Relaxed structures: AlP/Al0.5Ga0.5As on GaAs(001)

Each layer is strained to the substrate's lattice, and an alloy is one quasirandom cell.

A superlattice of the two layers (Al36As24Ga12P24), relaxed in r2SCAN:
96
Lattice="7.9917 0 0 0 7.9917 0 0 0 32.7908" pbc="T T T"
Al 3.997 0 0.655
Al 7.991 0 0.655
Al 3.997 3.996 0.656
Al 7.991 3.996 0.655
P 5.994 0 1.974
P 1.998 3.997 1.973
P 5.994 3.996 1.975
P 1.998 7.991 1.973
Al 1.998 1.998 3.291
Al 5.994 1.998 3.292
Al 1.998 5.994 3.292
Al 5.994 5.994 3.292
P 0 1.998 4.607
P 3.996 1.998 4.607
P 0 5.994 4.608
P 3.996 5.994 4.607
Al 0 0 5.923
Al 3.996 0 5.923
Al 0 3.996 5.923
Al 3.996 3.996 5.923
P 1.998 0 7.239
P 5.994 0 7.239
P 1.998 3.996 7.24
P 5.994 3.996 7.24
Al 1.998 1.998 8.556
Al 5.994 1.998 8.556
Al 1.998 5.994 8.556
Al 5.994 5.994 8.556
P 0 1.998 9.872
P 3.996 1.998 9.872
P 0 5.994 9.872
P 3.996 5.994 9.872
Al 0 0 11.189
Al 3.996 0 11.189
Al 0 3.996 11.189
Al 3.996 3.996 11.187
P 1.998 0 12.506
P 5.993 0 12.505
P 1.999 3.996 12.504
P 5.992 3.996 12.503
Al 1.998 1.999 13.82
Al 5.994 1.999 13.818
Al 1.998 5.992 13.819
Al 5.994 5.992 13.818
P 3.997 1.998 15.13
P 7.99 1.998 15.133
P 0 5.993 15.131
P 3.996 5.994 15.129
Ga 0 3.997 16.453
Ga 3.996 3.997 16.452
Al 0.001 7.99 16.45
Ga 3.997 7.991 16.454
As 1.996 0 17.87
As 5.996 0.004 17.869
As 1.998 3.995 17.872
As 5.993 3.992 17.871
Al 1.999 1.997 19.284
Al 5.992 1.997 19.289
Al 1.999 5.994 19.279
Ga 5.991 5.993 19.281
As 0.001 1.997 20.701
As 3.995 1.996 20.702
As 0.001 5.995 20.699
As 3.994 5.996 20.701
Al 0 3.997 22.113
Ga 3.998 3.998 22.119
Al -0.001 7.99 22.119
Al 3.997 7.991 22.123
As 1.997 0.001 23.533
As 5.994 0 23.534
As 1.996 3.994 23.532
As 5.996 3.995 23.533
Ga 1.999 5.991 24.95
Al 1.998 1.999 24.95
Ga 5.992 1.999 24.954
Ga 5.993 5.992 24.951
As 0.001 1.997 26.366
As 3.994 1.998 26.366
As 0 5.995 26.366
As 3.996 5.994 26.366
Ga 3.998 -0.001 27.783
Al 7.991 0 27.781
Ga 3.998 3.997 27.782
Ga 7.991 3.997 27.779
As 1.995 0.001 29.197
As 5.997 0.002 29.199
As 1.998 3.996 29.199
As 5.994 3.994 29.201
Al 1.999 1.997 30.613
Al 5.992 1.997 30.619
Al 1.999 5.995 30.61
Ga 5.992 5.994 30.615
As 0.001 1.998 32.029
As 3.995 1.999 32.031
As 0.004 5.994 32.03
As 3.992 5.993 32.032
